Relaxed structures: Fm-3m Pt(111) on Cc Cu2SiS3(010)

11 cells of Pt(111) on 2 of Cu2SiS3(010), with [2-31] along [101]; the film is strained by +3.3% and −1.9% in the plane and −0.8% along its normal. The learned potential PET-MAD placed the film on the substrate, for up to three pairs of terminations. DFT then relaxed up to 6 Å on each side of the interface, with the rest of the substrate held and the rest of the film rigid, and the same atoms of each slab alone.

The strained slab of Fm-3m Pt(111) alone (Pt66), relaxed in r2SCAN+rVV10:
66
Lattice="4.2906 5.9656 0 -8.2422 5.9656 0 0 0 25.6" pbc="T T F"
Pt -0.477 2.175 7.245
Pt -3.112 3.26 7.245
Pt 1.835 3.803 7.245
Pt -5.749 4.345 7.245
Pt -0.802 4.887 7.244
Pt -3.44 5.972 7.245
Pt 1.505 6.514 7.244
Pt -6.079 7.056 7.245
Pt -1.131 7.599 7.244
Pt -3.769 8.684 7.245
Pt -4.097 11.395 7.245
Pt 1.146 2.331 9.495
Pt -1.49 3.417 9.495
Pt -4.128 4.501 9.495
Pt 0.819 5.043 9.495
Pt -6.767 5.585 9.495
Pt -1.819 6.128 9.495
Pt 3.127 6.67 9.495
Pt -4.458 7.212 9.495
Pt 0.491 7.755 9.495
Pt -2.147 8.839 9.495
Pt -4.786 9.924 9.495
Pt 0.459 0.87 11.703
Pt -2.179 1.954 11.703
Pt 0.131 3.581 11.703
Pt -2.507 4.666 11.703
Pt 2.44 5.208 11.703
Pt -5.146 5.751 11.703
Pt -0.198 6.293 11.703
Pt -2.836 7.378 11.703
Pt -5.474 8.462 11.703
Pt -0.527 9.005 11.703
Pt -3.165 10.089 11.703
Pt -0.561 2.12 13.913
Pt -3.199 3.205 13.913
Pt 1.748 3.747 13.913
Pt -5.837 4.289 13.913
Pt -0.89 4.832 13.913
Pt -3.527 5.916 13.913
Pt 1.42 6.459 13.913
Pt -6.165 7.001 13.913
Pt -1.218 7.543 13.913
Pt -3.856 8.628 13.913
Pt -4.184 11.34 13.913
Pt 1.069 2.291 16.139
Pt -1.569 3.375 16.139
Pt -4.207 4.46 16.139
Pt 0.741 5.002 16.139
Pt -6.845 5.545 16.139
Pt -1.897 6.087 16.139
Pt 3.05 6.629 16.139
Pt -4.535 7.172 16.139
Pt 0.412 7.714 16.139
Pt -2.226 8.799 16.139
Pt -4.864 9.883 16.139
Pt 0.395 0.833 18.407
Pt -2.243 1.918 18.407
Pt 0.067 3.545 18.407
Pt -2.571 4.629 18.407
Pt 2.376 5.172 18.407
Pt -5.209 5.714 18.407
Pt -0.262 6.256 18.407
Pt -2.9 7.341 18.407
Pt -5.538 8.426 18.407
Pt -0.59 8.968 18.407
Pt -3.228 10.053 18.407
